Relaxed surfaces of Mo15Se19 (R-3c)

Miller indices refer to the conventional cell with roughly a = 9.5 Å, c = 58.8 Å. A slab's termination, or an adsorbate's site, needn't be the most stable one. Unless it was free, the lattice is the bulk crystal's, which may come from another functional.

A (10-14) slab with H added as an adsorbate (HMo30Se38), relaxed in RPBE with the first 38 atoms held:
69
Lattice="9.853 0 0 0 22.971 0 0 0 21.024" pbc="T T F"
Se 6.508 9.394 5.978
Se 3.344 20.879 5.978
Se 8.099 2.649 6.686
Se 1.754 14.134 6.686
Se 3.43 7.498 6.994
Mo 4.281 10.071 6.993
Se 6.423 18.983 6.994
Mo 5.572 21.556 6.993
Se 4.978 1.04 7.094
Se 4.875 12.525 7.094
Se 1.272 0.819 7.351
Se 8.581 12.305 7.351
Mo 0.564 3.296 7.474
Mo 9.288 14.782 7.474
Se 9.848 5.748 7.619
Se 0.005 17.234 7.619
Se 6.247 5.575 7.985
Se 1.927 10.543 7.963
Se 3.606 17.06 7.985
Se 7.926 22.028 7.963
Mo 5.727 8.101 8.077
Mo 4.126 19.586 8.077
Mo 6.487 10.785 8.165
Mo 3.366 22.271 8.165
Se 2.972 3.772 8.371
Se 6.881 15.258 8.371
Mo 8.903 1.425 8.789
Mo 0.95 12.91 8.789
Mo 8.3 4.103 8.855
Mo 1.553 15.589 8.855
Mo 4.066 11.434 9.243
Mo 5.787 22.92 9.243
Mo 4.066 6.117 9.281
Mo 3.372 8.776 9.262
Se 7.939 8.776 9.262
Mo 5.787 17.603 9.281
Se 1.914 20.261 9.262
Mo 6.481 20.261 9.262
Mo 1.552 1.963 9.669
Mo 0.95 4.642 9.735
Mo 8.303 13.509 9.68
Mo 8.912 16.14 9.745
H 0.891 11.309 10.084
Se 6.879 2.294 10.151
Se 2.965 13.777 10.175
Mo 3.393 18.275 10.346
Mo 6.486 6.771 10.359
Mo 5.727 9.464 10.441
Mo 4.128 20.939 10.448
Se 3.605 0.495 10.535
Se 6.227 12.004 10.524
Se 1.928 7.009 10.563
Se 7.915 18.5 10.58
Se 0.005 0.318 10.906
Mo 9.286 2.771 11.049
Mo 0.614 14.369 11.045
Se 9.749 11.908 11.141
Se 8.579 5.248 11.171
Se 1.232 16.827 11.17
Se 4.875 5.031 11.433
Se 4.999 16.52 11.438
Mo 4.284 7.485 11.53
Se 3.435 10.052 11.538
Se 6.428 21.552 11.526
Mo 5.571 18.972 11.55
Se 1.752 3.417 11.839
Se 8.12 14.891 11.875
Se 6.511 8.166 12.544
Se 3.353 19.649 12.559

A (10-14) slab with OH added as an adsorbate (HMo30OSe38), relaxed in RPBE with the first 38 atoms held:
70
Lattice="9.853 0 0 0 22.971 0 0 0 21.024" pbc="T T F"
Se 6.508 9.394 5.978
Se 3.344 20.879 5.978
Se 8.099 2.649 6.686
Se 1.754 14.134 6.686
Se 3.43 7.498 6.994
Mo 4.281 10.071 6.993
Se 6.423 18.983 6.994
Mo 5.572 21.556 6.993
Se 4.978 1.04 7.094
Se 4.875 12.525 7.094
Se 1.272 0.819 7.351
Se 8.581 12.305 7.351
Mo 0.564 3.296 7.474
Mo 9.288 14.782 7.474
Se 9.848 5.748 7.619
Se 0.005 17.234 7.619
Se 6.247 5.575 7.985
Se 1.927 10.543 7.963
Se 3.606 17.06 7.985
Se 7.926 22.028 7.963
Mo 5.727 8.101 8.077
Mo 4.126 19.586 8.077
Mo 6.487 10.785 8.165
Mo 3.366 22.271 8.165
Se 2.972 3.772 8.371
Se 6.881 15.258 8.371
Mo 8.903 1.425 8.789
Mo 0.95 12.91 8.789
Mo 8.3 4.103 8.855
Mo 1.553 15.589 8.855
Mo 4.066 11.434 9.243
Mo 5.787 22.92 9.243
Mo 4.066 6.117 9.281
Mo 3.372 8.776 9.262
Se 7.939 8.776 9.262
Mo 5.787 17.603 9.281
Se 1.914 20.261 9.262
Mo 6.481 20.261 9.262
Mo 1.55 1.956 9.676
Mo 0.978 4.651 9.739
Mo 8.302 13.452 9.668
Mo 8.902 16.13 9.734
Se 6.878 2.299 10.16
Se 2.971 13.781 10.153
Mo 6.529 6.778 10.403
Mo 5.737 9.468 10.444
Mo 3.365 18.256 10.36
Mo 4.126 20.938 10.446
Se 3.607 0.494 10.542
Se 6.24 11.996 10.534
Se 1.972 7.003 10.555
Se 7.925 18.495 10.562
Se 9.85 0.313 10.903
Se -0.001 11.805 10.906
Mo 9.291 2.766 11.048
Mo 0.565 14.258 11.051
Se 8.615 5.252 11.168
Se 1.273 16.735 11.171
Se 4.973 4.952 11.276
Se 4.977 16.513 11.429
Se 3.411 10.068 11.494
Mo 5.57 18.969 11.531
Se 6.423 21.541 11.529
Mo 4.336 7.461 11.681
Se 1.747 3.428 11.847
Se 8.102 14.906 11.84
Se 6.643 8.27 12.491
Se 3.344 19.648 12.548
O 3.795 7.022 13.512
H 4.435 7.139 14.233
